Relaxed crystal structures

LaNi2ZnAl4 (Immm), relaxed in r2SCAN:
{"group": "Immm", "cell": {"a": 3.972, "b": 7.033, "c": 9.654}, "sites": [["La", "2a", 0, 0, 0], ["Ni", "4j", 0.5, 0, 0.2594], ["Zn", "2d", 0.5, 0, 0.5], ["Al", "8l", 0, 0.1875, 0.3395]]}

La8Ni16Zn8Al32C (Fmmm), no spin, relaxed in r2SCAN:
{"group": "Fmmm", "cell": {"a": 15.963, "b": 14.096, "c": 19.256}, "sites": [["C", "4a", 0, 0, 0], ["La", "8i", 0, 0, 0.2505], ["La", "8d", 0.25, 0, 0.25], ["La", "16o", 0.1256, 0.2515, 0], ["Zn", "8g", 0.1379, 0, 0], ["Zn", "8g", 0.3759, 0, 0], ["Zn", "8c", 0, 0.25, 0.25], ["Zn", "8f", 0.25, 0.25, 0.25], ["Ni", "16n", 0.1284, 0, 0.1226], ["Ni", "16n", 0.3751, 0, 0.1205], ["Ni", "16m", 0, 0.2482, 0.1283], ["Ni", "16j", 0.25, 0.25, 0.1298], ["Al", "16m", 0, 0.0911, 0.0852], ["Al", "32p", 0.2514, 0.0944, 0.0809], ["Al", "16m", 0, 0.4061, 0.0792], ["Al", "32p", 0.1256, 0.1572, 0.1704], ["Al", "32p", 0.376, 0.1564, 0.1697]]}

AlF3 (R-3c), no spin, relaxed in r2SCAN:
{"group": "R-3c", "cell": {"a": 4.885, "c": 12.481}, "sites": [["Al", "6b", 0, 0, 0], ["F", "18e", 0.414, 0, 0.25]]}

LaNi2ZnAl4 (Immm), relaxed in revTPSS:
{"group": "Immm", "cell": {"a": 3.944, "b": 7.027, "c": 9.57}, "sites": [["La", "2a", 0, 0, 0], ["Ni", "4j", 0.5, 0, 0.2573], ["Zn", "2d", 0.5, 0, 0.5], ["Al", "8l", 0, 0.1877, 0.342]]}
